Relaxed structures from a DFT study of interstitial O at the coincidence interface of C54 TiSi2(001) with Si-terminated 3C-SiC(111)

They can include metastable forms and reference structures, such as a clean host or a free molecule. Learned potentials proposed many of the starting structures, and made any amorphous part.

A periodic cell (1 O, 64 Si and 32 Ti atoms), relaxed in r2SCAN:
97
Lattice="9.5577 0 0 4.7789 8.228 8.5215 4.7789 -8.228 8.5215" pbc="T T T"
Ti 2.481 -0.052 0.09
Ti 7.258 -0.037 0.099
Ti 1.277 -2.112 2.218
Ti 6.047 -2.114 2.233
Si 3.669 -0.785 2.209
Si 8.444 -0.783 2.225
Si 1.275 0.671 2.224
Si 6.041 0.663 2.219
Ti 3.648 1.997 2.218
Ti 8.429 1.982 2.209
Si 2.47 -1.384 4.344
Ti 4.853 -0.058 4.348
Si 7.234 1.253 4.345
Si 4.847 2.721 4.345
Ti 7.225 4.043 4.329
Ti 2.467 -4.161 4.354
Ti 7.248 -4.169 4.362
Si 4.857 -2.84 4.353
Si 9.64 -2.824 4.352
Si 7.244 -1.399 4.351
Ti 9.633 -0.075 4.352
Si 2.464 1.275 4.351
Si 9.602 2.595 4.353
Ti 11.968 4.116 4.376
O 10.233 5.087 5.415
Ti 6.056 -6.226 6.481
Ti 10.833 -6.208 6.477
Si 3.664 -4.884 6.478
Si 8.438 -4.9 6.485
Si 10.825 -3.459 6.478
Si 6.052 -3.444 6.476
Ti 3.66 -2.115 6.468
Ti 8.441 -2.122 6.475
Si 6.052 -0.785 6.472
Si 10.83 -0.795 6.478
Si 3.666 0.663 6.48
Si 8.43 0.661 6.478
Ti 10.827 1.944 6.496
Ti 6.049 1.987 6.476
Si 3.7 3.301 6.463
Si 8.413 3.278 6.501
Si 6.054 4.769 6.473
Ti 3.683 6.13 6.5
Ti 8.498 6.056 6.453
Si 11.085 4.541 6.761
Si 9.633 -6.955 8.605
Si 4.867 -6.946 8.61
Si 7.239 -5.498 8.62
Si 12.022 -5.5 8.604
Ti 4.861 -4.17 8.596
Ti 9.631 -4.171 8.611
Si 7.252 -2.849 8.595
Si 12.008 -2.812 8.583
Si 4.848 -1.392 8.587
Si 9.634 -1.4 8.606
Ti 7.24 -0.066 8.608
Ti 12.018 -0.053 8.605
Si 4.86 1.268 8.612
Si 9.62 1.255 8.623
Si 7.225 2.712 8.622
Si 12.026 2.706 8.634
Ti 4.856 4.063 8.614
Si 7.257 5.387 8.603
Si 9.667 6.804 8.586
Si 4.884 6.85 8.619
Ti 9.62 4.027 8.669
Si 12.096 5.481 8.704
Si 13.149 -3.536 10.647
Si 10.804 -4.906 10.732
Si 8.43 -3.443 10.748
Ti 6.067 -2.083 10.682
Ti 10.831 -2.119 10.736
Si 8.462 -0.767 10.729
Si 13.219 -0.762 10.717
Si 6.067 0.69 10.728
Si 10.827 0.677 10.738
Ti 8.447 2.011 10.743
Ti 13.227 1.997 10.746
Si 6.053 3.345 10.744
Si 15.578 -4.86 10.764
Si 10.839 3.337 10.764
Si 8.435 4.793 10.756
Si 13.237 4.756 10.768
Si 14.161 -2.598 12.59
Si 7.274 -1.333 12.849
Si 9.634 -2.825 12.877
Si 11.988 -1.356 12.887
Ti 9.638 -0.043 12.875
Ti 14.418 0 12.855
Si 7.257 1.284 12.873
Si 12.021 1.281 12.871
Si 9.635 2.729 12.878
Si 14.414 2.74 12.873
Si 10.841 -0.776 15.006
Si 15.643 -0.65 14.997
Si 8.453 0.691 15.006
Si 13.223 0.669 14.999

A periodic cell (1 O, 64 Si and 32 Ti atoms), relaxed in r2SCAN:
97
Lattice="9.5577 0 0 4.7789 8.228 8.5215 4.7789 -8.228 8.5215" pbc="T T T"
Ti 2.091 -0.633 0.702
Ti 6.868 -0.563 0.692
Si 8.038 -1.315 2.833
Si 5.653 0.149 2.844
Si 10.423 0.139 2.823
Ti 3.255 1.476 2.832
Ti 8.031 1.46 2.816
Ti 5.65 -2.651 2.883
Ti 10.409 -2.643 2.881
Si 3.228 -1.292 2.93
Ti 6.837 3.546 4.943
Ti 11.616 3.524 4.948
Ti 6.825 -4.694 4.959
Ti 11.599 -4.711 4.985
Si 9.21 -3.379 4.972
Si 4.451 -3.346 5.002
Si 6.847 -1.908 4.974
Si 11.605 -1.941 5.003
Ti 4.459 -0.571 4.986
Ti 9.233 -0.586 4.959
Si 11.614 0.75 4.957
Si 6.851 0.753 4.964
Si 4.452 2.201 4.957
Si 9.228 2.187 4.951
Ti 8.027 5.582 6.918
Ti 5.646 -6.757 7.085
Ti 10.426 -6.747 7.081
Si 8.028 -5.413 7.088
Si 12.817 -5.42 7.09
Si 5.648 -3.983 7.098
Si 10.417 -3.971 7.098
Ti 8.029 -2.647 7.094
Ti 12.807 -2.647 7.104
Si 5.642 -1.317 7.097
Si 10.411 -1.304 7.097
Si 8.03 0.125 7.089
Si 12.799 0.131 7.091
Ti 5.631 1.456 7.081
Ti 10.411 1.465 7.085
Si 8.019 2.775 7.067
Si 12.797 2.793 7.075
Si 5.625 4.255 7.084
Si 10.43 4.26 7.063
Ti 12.807 5.582 7.086
O 8.031 5.587 8.854
Si 14.019 -7.489 9.211
Si 9.227 -7.44 9.196
Si 6.848 -6.047 9.215
Si 11.623 -6.025 9.212
Ti 9.226 -4.689 9.219
Ti 14.01 -4.706 9.214
Si 6.838 -3.365 9.213
Si 11.612 -3.358 9.213
Si 9.219 -1.92 9.215
Si 14.003 -1.927 9.214
Ti 6.832 -0.592 9.22
Ti 11.605 -0.575 9.214
Si 13.991 0.739 9.211
Si 9.208 0.758 9.213
Si 6.83 2.154 9.199
Si 11.595 2.202 9.211
Ti 13.969 3.507 9.213
Ti 9.187 3.577 9.224
Si 11.586 4.884 9.217
Si 14.028 6.282 9.219
Si 6.693 4.596 9.408
Si 9.366 6.575 9.418
Si 10.422 -5.422 11.341
Si 15.206 -5.428 11.337
Si 8.027 -3.977 11.343
Si 12.804 -3.982 11.323
Ti 10.409 -2.651 11.325
Ti 15.205 -2.642 11.324
Si 8.031 -1.311 11.342
Si 12.811 -1.306 11.322
Si 10.41 0.141 11.339
Si 15.193 0.134 11.342
Ti 12.804 1.474 11.337
Si 10.414 2.8 11.344
Ti 8.023 1.459 11.352
Si 15.185 2.79 11.364
Si 8.049 4.23 11.448
Si 12.8 4.254 11.354
Si 14.031 -3.394 13.406
Si 11.582 -1.892 13.407
Si 9.217 -3.365 13.464
Si 16.396 -1.923 13.465
Ti 9.22 -0.579 13.47
Ti 13.998 -0.6 13.464
Si 16.383 0.741 13.476
Si 11.607 0.754 13.471
Si 9.221 2.19 13.479
Si 13.985 2.188 13.485
Si 10.406 -1.319 15.584
Si 15.212 -1.313 15.603
Si 17.597 0.149 15.598
Si 12.817 0.168 15.59

A periodic cell (1 O, 64 Si and 32 Ti atoms), relaxed in r2SCAN:
97
Lattice="9.5577 0 0 4.7789 8.228 8.5215 4.7789 -8.228 8.5215" pbc="T T T"
Ti 1.231 -2.031 2.104
Si 3.625 -0.768 2.103
Si 8.404 -0.704 2.102
Si 1.223 0.75 2.111
Si 6.052 0.713 2.111
Ti 3.675 1.941 2.109
Si 4.808 -2.763 4.226
Si 9.59 -2.76 4.231
Si 2.421 -1.324 4.237
Si 7.207 -1.319 4.23
Ti 4.823 0.007 4.229
Ti 9.59 0.005 4.24
Si 7.214 1.338 4.239
Si 2.429 1.269 4.275
Si 4.861 2.772 4.288
Si 9.603 2.763 4.263
Ti 2.453 4.158 4.34
Si 8.395 -4.81 6.334
Si 5.998 -3.386 6.348
Si 3.617 -4.828 6.358
Si 10.783 -3.379 6.353
Ti 3.617 -2.046 6.358
Ti 8.393 -2.044 6.362
Si 6.01 -0.716 6.357
Si 10.789 -0.709 6.367
Si 3.637 0.731 6.373
Si 8.41 0.739 6.371
Ti 6.023 2.062 6.383
Ti 10.803 2.077 6.378
Si 3.643 3.393 6.411
Si 8.4 3.413 6.38
Si 6.023 4.851 6.375
Si 10.765 4.881 6.392
Si 7.209 -5.444 8.386
Ti 7.209 -8.19 8.51
Si 4.812 -6.874 8.49
Si 9.618 -6.881 8.478
Si 11.98 -5.428 8.491
Ti 4.808 -4.079 8.49
Ti 9.589 -4.073 8.466
Si 7.149 -2.785 8.48
Si 11.958 -2.75 8.479
Si 4.79 -1.287 8.471
Si 9.579 -1.296 8.482
Ti 7.189 0.042 8.49
Ti 11.964 0.034 8.495
Si 4.805 1.377 8.505
Si 9.589 1.364 8.503
Si 7.201 2.813 8.503
Si 11.982 2.811 8.508
Ti 9.59 4.137 8.501
Ti 4.819 4.151 8.511
Si 7.21 5.482 8.501
Si 11.988 5.468 8.502
Si 4.816 6.923 8.495
Si 9.605 6.906 8.49
Ti 13.183 -6.141 10.629
Si 10.772 -4.826 10.624
Si 13.106 -3.295 10.609
Si 8.363 -3.06 10.551
Ti 10.756 -2.044 10.625
Ti 5.965 -1.916 10.615
Si 13.159 -0.669 10.62
Si 8.382 -0.571 10.636
Si 5.998 0.793 10.627
Si 10.783 0.757 10.631
Ti 8.396 2.101 10.624
Ti 13.172 2.092 10.628
Si 6.009 3.432 10.63
Si 10.785 3.42 10.623
Si 8.396 4.852 10.627
Si 13.179 4.863 10.629
Ti 10.788 6.186 10.623
Si 15.329 -4.596 10.685
O 7.52 -4.581 10.957
Si 14.368 -2.744 12.74
Si 11.987 1.359 12.749
Si 9.588 2.807 12.749
Ti 11.978 4.139 12.743
Ti 12.006 -4.094 12.759
Si 9.607 -2.799 12.775
Si 7.213 -1.305 12.757
Si 11.977 -1.308 12.755
Ti 9.595 0.028 12.766
Ti 14.374 0.021 12.75
Si 7.204 1.371 12.753
Si 14.374 2.797 12.75
Ti 7.202 4.136 12.757
Ti 8.399 -2.045 14.891
Ti 13.176 -2.037 14.886
Si 10.794 -0.708 14.89
Si 15.567 -0.693 14.88
Si 8.391 0.74 14.883
Si 13.179 0.739 14.883
Ti 10.774 2.059 14.853
Ti 15.565 2.079 14.881
Ti 16.769 0.017 17.01

A periodic cell (1 O, 64 Si and 32 Ti atoms), relaxed in r2SCAN:
97
Lattice="9.5577 0 0 4.7789 8.228 8.5215 4.7789 -8.228 8.5215" pbc="T T T"
Si 10.64 0.67 1.984
Ti 5.992 -2.043 2.119
Si 3.565 -0.871 2.093
Si 8.411 -0.746 2.077
Si 6.098 0.727 2.063
O 3.411 0.516 3.381
Si 11.681 1.454 4.079
Si 9.586 -2.87 4.223
Si 4.819 -2.839 4.237
Si 7.295 -1.388 4.225
Ti 9.606 -0.031 4.218
Si 7.27 1.336 4.224
Si 9.54 2.831 4.24
Si 4.908 2.894 4.24
Ti 2.468 4.073 4.22
Si 11.822 -1.625 4.337
Ti 5.007 -0.048 4.283
Ti 6.033 2.014 6.347
Ti 10.831 2.023 6.338
Si 3.664 -4.858 6.359
Si 8.426 -4.874 6.361
Si 6.044 -3.425 6.356
Si 10.824 -3.422 6.353
Ti 3.66 -2.064 6.357
Ti 8.437 -2.098 6.371
Si 6.082 -0.782 6.423
Si 10.817 -0.705 6.384
Si 3.642 0.705 6.391
Si 8.435 0.699 6.368
Si 3.652 3.356 6.362
Si 8.413 3.369 6.373
Si 6.034 4.827 6.365
Si 10.816 4.812 6.357
Si 4.797 -6.886 8.436
Si 9.628 -6.932 8.479
Si 7.225 -5.466 8.479
Si 12.004 -5.461 8.466
Ti 4.843 -4.133 8.49
Ti 9.624 -4.13 8.488
Si 7.229 -2.808 8.496
Si 12.018 -2.798 8.485
Si 4.846 -1.354 8.504
Si 9.621 -1.355 8.496
Ti 7.244 -0.018 8.51
Ti 12.013 -0.023 8.513
Si 4.839 1.309 8.487
Si 9.632 1.315 8.487
Si 7.217 2.756 8.493
Si 12.005 2.761 8.487
Ti 4.838 4.099 8.491
Ti 9.616 4.104 8.493
Si 7.237 5.424 8.493
Si 11.996 5.432 8.492
Si 4.842 6.871 8.482
Si 9.632 6.906 8.458
Ti 8.456 -6.153 10.598
Ti 13.187 -6.169 10.592
Si 6.023 -4.864 10.624
Si 10.848 -4.857 10.605
Si 8.434 -3.381 10.615
Si 13.207 -3.393 10.612
Ti 6.043 -2.08 10.623
Ti 10.824 -2.069 10.613
Si 8.432 -0.741 10.626
Si 13.208 -0.742 10.626
Si 6.032 0.691 10.621
Si 10.814 0.705 10.624
Ti 8.421 2.022 10.614
Ti 13.197 2.03 10.614
Si 6.02 3.354 10.614
Si 10.812 3.371 10.617
Si 8.412 4.765 10.643
Si 13.192 4.81 10.617
Ti 6.036 6.148 10.628
Si 9.628 -2.785 12.748
Si 14.404 -2.791 12.748
Si 7.24 -1.371 12.746
Ti 9.625 -0.021 12.75
Ti 14.402 -0.03 12.745
Si 7.227 1.29 12.74
Si 12.013 1.304 12.746
Si 9.626 2.736 12.747
Si 14.386 2.735 12.746
Ti 12.006 4.077 12.75
Ti 12.013 -4.108 12.752
Si 12.011 -1.352 12.751
Ti 7.224 4.007 12.758
Ti 8.424 -2.078 14.884
Ti 13.203 -2.08 14.875
Si 15.598 -0.752 14.86
Si 10.82 -0.741 14.879
Si 8.417 0.682 14.856
Si 13.208 0.702 14.87
Ti 10.824 2.025 14.873
Ti 15.597 2.032 14.864
Ti 12.004 -0.019 16.995
Ti 16.787 -0.023 16.979

A periodic cell (1 O, 64 Si and 32 Ti atoms), relaxed in r2SCAN:
97
Lattice="9.5577 0 0 4.7789 8.228 8.5215 4.7789 -8.228 8.5215" pbc="T T T"
Ti 2.464 0.025 0.046
Ti 7.246 -0.011 0.026
Ti 1.264 -2.037 2.18
Ti 6.03 -2.031 2.205
Si 3.653 -0.707 2.165
Si 8.435 -0.702 2.176
Si 1.264 0.747 2.173
Si 6.049 0.74 2.159
Ti 3.66 2.07 2.167
Ti 8.437 2.077 2.175
Ti 2.451 -4.094 4.302
Ti 7.232 -4.096 4.315
Si 4.841 -2.767 4.312
Si 9.631 -2.756 4.31
Si 2.464 -1.323 4.304
Si 7.241 -1.327 4.31
Ti 4.855 0.007 4.289
Ti 9.633 0.023 4.305
Si 2.464 1.33 4.286
Si 7.232 1.324 4.283
Si 4.876 2.819 4.284
Si 9.613 2.799 4.326
Ti 2.495 4.14 4.304
Ti 7.221 4.115 4.287
O 11.773 5.261 5.955
Si 10.325 4.551 6.26
Ti 6.041 -6.149 6.432
Ti 10.818 -6.11 6.437
Si 3.657 -4.808 6.433
Si 8.424 -4.825 6.435
Si 6.04 -3.383 6.438
Si 10.818 -3.382 6.431
Ti 3.65 -2.054 6.435
Ti 8.428 -2.056 6.429
Si 6.037 -0.734 6.43
Si 10.817 -0.724 6.425
Si 3.652 0.66 6.427
Si 8.416 0.695 6.429
Ti 6.034 2.013 6.429
Ti 10.811 2.006 6.429
Si 3.727 3.146 6.45
Si 6.033 4.829 6.426
Ti 8.399 6.185 6.416
Si 8.271 3.276 6.467
Si 12.006 -2.761 8.545
Si 9.627 -1.334 8.541
Si 11.976 2.87 8.541
Si 9.643 6.859 8.55
Si 4.856 -6.872 8.566
Si 9.629 -6.888 8.554
Si 7.235 -5.424 8.57
Si 12.027 -5.441 8.563
Ti 4.851 -4.095 8.567
Ti 9.627 -4.106 8.553
Si 7.237 -2.769 8.559
Si 4.847 -1.335 8.564
Ti 7.223 0.009 8.559
Ti 12.003 0.013 8.562
Si 4.825 1.335 8.568
Si 9.608 1.335 8.566
Si 7.18 2.78 8.593
Ti 4.82 4.142 8.557
Ti 9.592 4.11 8.576
Si 7.223 5.459 8.565
Si 4.88 6.937 8.587
Si 12.039 5.459 8.669
Si 8.47 -0.705 10.647
Si 6.039 -4.821 10.698
Si 10.825 -4.826 10.673
Si 8.444 -3.36 10.677
Si 13.177 -3.397 10.659
Ti 6.053 -2.038 10.688
Ti 10.82 -2.037 10.67
Si 13.209 -0.697 10.683
Si 6.044 0.751 10.687
Si 10.815 0.755 10.687
Ti 8.426 2.088 10.687
Ti 13.199 2.081 10.681
Si 6.014 3.429 10.699
Si 10.815 3.418 10.704
Si 8.424 4.864 10.701
Si 13.21 4.855 10.722
Si 14.272 -2.698 12.721
Si 7.254 -1.103 12.724
Si 9.661 -2.771 12.794
Si 12.007 -1.313 12.797
Ti 9.619 0.028 12.826
Ti 14.417 0.01 12.826
Si 7.234 1.409 12.83
Si 12.013 1.355 12.82
Si 9.625 2.801 12.824
Si 14.389 2.798 12.822
Si 10.879 -0.675 14.937
Ti 8.503 -1.971 14.951
Si 15.524 -0.549 14.987
Si 8.43 0.798 14.96
Si 13.202 0.77 14.95

A periodic cell (1 O, 64 Si and 32 Ti atoms), relaxed in r2SCAN:
97
Lattice="9.5577 0 0 4.7789 8.228 8.5215 4.7789 -8.228 8.5215" pbc="T T T"
Si 6.002 1.361 2.137
Ti 5.98 -1.42 2.17
Ti 10.766 -1.429 2.194
Si 3.589 -0.078 2.179
Si 8.368 -0.086 2.151
Si 10.764 1.355 2.187
Ti 7.151 -3.46 4.304
Ti 11.927 -3.437 4.286
Si 4.776 -2.107 4.307
Si 9.538 -2.122 4.299
Si 7.172 -0.678 4.293
Si 11.941 -0.671 4.306
Ti 4.786 0.652 4.288
Ti 9.554 0.653 4.302
Si 7.168 1.976 4.294
Si 11.952 1.987 4.305
Si 4.789 3.422 4.294
Si 9.557 3.417 4.303
Ti 5.987 -5.485 6.442
Ti 10.733 -5.485 6.419
Si 8.361 -4.172 6.43
Si 13.14 -3.888 6.43
Si 5.988 -2.701 6.438
Si 10.733 -2.701 6.425
Ti 8.36 -1.399 6.43
Ti 13.139 -1.34 6.43
Si 5.977 -0.06 6.426
Si 10.744 -0.06 6.435
Si 8.361 1.373 6.432
Si 13.139 1.372 6.432
Ti 5.973 2.694 6.429
Ti 10.748 2.694 6.431
Si 8.361 4.011 6.43
Si 13.14 3.967 6.43
Si 6.003 5.455 6.439
Si 10.717 5.455 6.423
Ti 12.019 -7.595 8.443
Ti 7.184 -7.574 8.58
Si 4.838 -6.237 8.607
Si 9.57 -6.245 8.56
Si 7.181 -4.781 8.579
Si 11.967 -4.787 8.558
Ti 9.57 -3.46 8.559
Ti 14.351 -3.437 8.577
Si 7.182 -2.121 8.562
Si 11.943 -2.107 8.553
Si 9.547 -0.678 8.57
Si 14.337 -0.671 8.556
Ti 7.167 0.653 8.561
Ti 11.935 0.652 8.576
Si 9.552 1.977 8.566
Si 14.326 1.988 8.555
Si 7.163 3.417 8.56
Si 11.93 3.422 8.569
Ti 14.332 4.747 8.56
Ti 9.555 4.751 8.567
Si 7.177 6.073 8.578
Si 11.933 6.077 8.563
Si 4.856 7.49 8.619
Si 9.538 7.501 8.584
Ti 8.373 -5.537 10.691
Ti 13.145 -5.524 10.694
Si 10.756 -4.203 10.685
Si 15.535 -4.195 10.7
Si 8.36 -2.752 10.692
Si 13.125 -2.749 10.683
Ti 10.74 -1.42 10.691
Ti 15.512 -1.428 10.666
Si 8.354 -0.086 10.71
Si 13.133 -0.078 10.682
Si 10.719 1.361 10.726
Si 15.514 1.355 10.676
Ti 8.354 2.704 10.689
Ti 13.126 2.691 10.691
Si 10.744 4.025 10.698
Si 15.523 4.032 10.683
Si 8.375 5.479 10.701
Si 13.14 5.476 10.692
Ti 11.945 -3.478 12.818
Ti 16.726 -3.481 12.825
Si 14.322 -2.154 12.804
Si 9.566 -2.149 12.82
Si 11.961 -0.727 12.799
Si 16.643 -0.737 12.766
Ti 14.316 0.653 12.804
Si 11.929 1.982 12.822
Si 16.661 1.991 12.776
Si 9.532 3.441 12.825
Si 14.317 3.446 12.805
Ti 9.481 0.634 12.941
Si 10.936 -0.081 14.942
Ti 17.918 -1.524 14.952
Ti 13.139 -1.448 14.952
Si 15.344 -0.081 14.961
O 17.917 0.332 14.953
Si 13.14 1.403 14.953
Si 17.918 1.98 14.953

A periodic cell (64 Si and 32 Ti atoms), relaxed in r2SCAN:
96
Lattice="9.5577 0 0 4.7789 8.228 8.5215 4.7789 -8.228 8.5215" pbc="T T T"
Ti 5.971 -1.407 2.169
Ti 10.75 -1.407 2.169
Si 3.583 -0.069 2.17
Si 8.361 -0.069 2.17
Si 5.97 1.376 2.171
Si 10.749 1.376 2.171
Ti 7.166 -3.457 4.302
Ti 11.944 -3.457 4.302
Si 4.777 -2.125 4.3
Si 9.555 -2.125 4.3
Si 7.165 -0.68 4.301
Si 11.943 -0.68 4.301
Ti 4.777 0.657 4.302
Ti 9.555 0.657 4.302
Si 7.166 1.988 4.3
Si 11.945 1.988 4.3
Si 4.775 3.434 4.301
Si 9.554 3.434 4.301
Ti 5.97 -5.52 6.43
Ti 10.75 -5.52 6.429
Si 8.361 -4.183 6.431
Si 13.139 -4.182 6.431
Si 5.97 -2.738 6.432
Si 10.749 -2.737 6.432
Ti 8.36 -1.406 6.43
Ti 13.139 -1.406 6.43
Si 5.972 -0.069 6.431
Si 10.751 -0.069 6.43
Si 8.36 1.376 6.431
Si 13.139 1.376 6.431
Ti 5.971 2.708 6.43
Ti 10.749 2.708 6.43
Si 8.361 4.045 6.431
Si 13.14 4.045 6.431
Si 5.97 5.49 6.432
Si 10.749 5.49 6.431
Ti 7.166 -7.571 8.563
Ti 11.945 -7.571 8.562
Si 9.556 -6.24 8.56
Si 14.334 -6.24 8.561
Si 7.164 -4.795 8.562
Si 11.943 -4.795 8.562
Ti 9.555 -3.457 8.563
Ti 14.334 -3.457 8.563
Si 7.166 -2.126 8.561
Si 11.945 -2.125 8.561
Si 9.554 -0.681 8.562
Si 14.333 -0.68 8.562
Ti 7.166 0.657 8.563
Ti 11.945 0.657 8.563
Si 9.556 1.988 8.561
Si 14.334 1.988 8.561
Si 7.165 3.433 8.562
Si 11.943 3.433 8.562
Ti 9.556 4.771 8.562
Ti 14.334 4.771 8.563
Si 7.166 6.102 8.561
Si 11.945 6.102 8.561
Si 9.554 7.547 8.562
Si 14.333 7.547 8.562
Ti 8.36 -5.52 10.69
Ti 13.139 -5.521 10.69
Si 10.751 -4.183 10.691
Si 15.53 -4.183 10.691
Si 8.36 -2.738 10.692
Si 13.138 -2.738 10.692
Ti 10.749 -1.407 10.69
Ti 15.528 -1.407 10.69
Si 8.361 -0.069 10.691
Si 13.14 -0.069 10.691
Si 10.749 1.376 10.692
Si 15.528 1.376 10.692
Ti 8.36 2.708 10.69
Ti 13.139 2.708 10.691
Si 10.751 4.045 10.691
Si 15.53 4.045 10.691
Si 8.36 5.49 10.692
Si 13.139 5.49 10.692
Ti 11.944 -3.457 12.823
Ti 16.724 -3.457 12.823
Si 9.555 -2.126 12.821
Si 14.334 -2.126 12.821
Si 11.943 -0.68 12.822
Si 16.722 -0.681 12.822
Ti 9.555 0.657 12.823
Ti 14.334 0.657 12.823
Si 11.944 1.989 12.822
Si 16.724 1.989 12.821
Si 9.553 3.433 12.823
Si 14.333 3.433 12.822
Ti 13.139 -1.406 14.951
Ti 17.918 -1.405 14.951
Si 10.751 -0.069 14.952
Si 15.529 -0.068 14.952
Si 13.138 1.376 14.953
Si 17.918 1.378 14.952

A periodic cell (28 C, 1 O, 70 Si and 21 Ti atoms), relaxed in r2SCAN with the first 23 atoms held:
120
Lattice="7.1153 4.1324 0 -7.1577 4.1324 0 -0.29 -1.2874 25.1803" pbc="T T T"
Si -1.06 2.913 21.237
Si 0.956 5.28 21.221
Si -0.024 -0.039 21.256
Si 2.013 2.316 21.264
Si -4.133 3.515 21.3
Si 4.022 4.667 21.301
Si -2.12 5.855 21.264
C 3.356 1.147 21.791
C 0.277 1.771 21.862
C -2.76 2.281 21.937
C -5.852 2.922 21.937
C 5.426 3.492 21.93
C 2.333 4.121 21.936
C -0.731 4.649 21.858
Ti -1.344 1.059 23.666
Si -1.376 4.418 23.725
Si 1.046 -0.406 23.824
Si 0.933 2.021 23.757
Si 5.71 2.688 23.832
Si -3.173 2.805 23.844
Si 2.775 3.618 23.831
Ti 0.907 5.341 23.764
Ti 3.352 1.139 23.972
Ti 0.057 4.498 0.608
Si -2.326 3.005 0.728
Ti -4.61 4.473 0.731
Ti 4.739 4.516 0.722
Si 2.475 5.968 0.747
Si 0.114 1.76 0.761
Si 0.003 7.238 0.784
Si 2.386 3.078 0.88
Si -2.275 5.926 0.879
Si 0.01 3.117 2.835
Si 0.076 5.878 2.848
Ti 0.072 0.367 2.893
Si -2.267 1.743 2.889
Si 2.458 1.73 2.903
Si -4.759 3.115 2.895
Si 4.786 3.144 2.899
Ti -2.334 4.467 2.884
Ti 2.411 4.532 2.902
Si -1.152 1.043 4.983
Ti 1.233 2.446 4.99
Ti -3.506 2.456 5.001
Si -5.864 3.815 5.024
Si 3.63 3.825 5.01
Si -1.094 3.864 4.988
Si -3.554 5.183 5.019
Si 1.184 5.192 5.035
Ti -1.153 6.563 4.99
Si 1.224 1.028 7.109
Ti -1.154 2.449 7.064
Si 1.232 3.83 7.128
Si 6.019 3.849 7.08
Si -1.23 5.18 7.137
Si 3.542 5.199 7.093
Ti 3.611 2.454 7.152
Si -3.514 3.845 7.152
Ti 1.175 6.58 7.219
Si 0.054 1.734 9.116
Si -2.337 3.048 9.208
Ti 4.747 4.483 9.157
Si 2.336 3.089 9.302
Ti -4.719 4.491 9.338
Ti 0.034 4.503 9.266
Si 2.481 5.86 9.298
Si -2.325 5.966 9.312
Si -0.133 7.367 9.387
Si 0.302 2.923 11.205
Si 0.64 0.424 11.318
Si -2.622 1.554 11.258
Ti -2.193 4.422 11.284
Si 3.083 1.969 11.36
Si -4.449 3.058 11.499
Si 0.235 5.778 11.489
Ti 2.347 4.382 11.613
Ti 5.412 3.244 11.711
O -1.046 3.004 12.294
Si 0.07 -0.054 13.711
Si 2.064 2.279 13.673
Si 4.095 4.711 13.692
Si -2.091 5.752 13.733
Si -4.119 3.479 13.788
Si 0.935 5.293 13.778
Si -1.02 2.9 13.952
C 5.436 3.462 14.253
C 2.363 4.092 14.268
C 0.353 1.716 14.371
C -2.728 2.312 14.412
C -5.805 2.892 14.436
C -3.786 5.246 14.416
C -0.71 4.656 14.462
Si 5.414 3.482 16.204
Si 2.349 4.083 16.214
Si 0.343 1.708 16.269
Si -2.752 2.303 16.287
Si -5.81 2.9 16.293
Si -0.722 4.679 16.313
Si -3.783 5.258 16.278
C 3.713 2.912 16.84
C 1.686 0.535 16.905
C -1.375 1.115 16.853
C -4.446 1.704 16.878
C 0.657 3.491 16.866
C -2.426 4.078 16.901
C -0.397 6.453 16.884
Si 1.682 0.545 18.784
Si -1.387 1.122 18.753
Si -4.441 1.713 18.768
Si 3.705 2.91 18.751
Si 0.642 3.487 18.752
Si -2.435 4.084 18.778
Si -0.406 6.461 18.762
C -0.022 -0.039 19.379
C 2 2.332 19.367
C -1.072 2.896 19.354
C -4.127 3.471 19.396
C 4.037 4.667 19.396
C 0.966 5.267 19.363
C -2.089 5.866 19.369
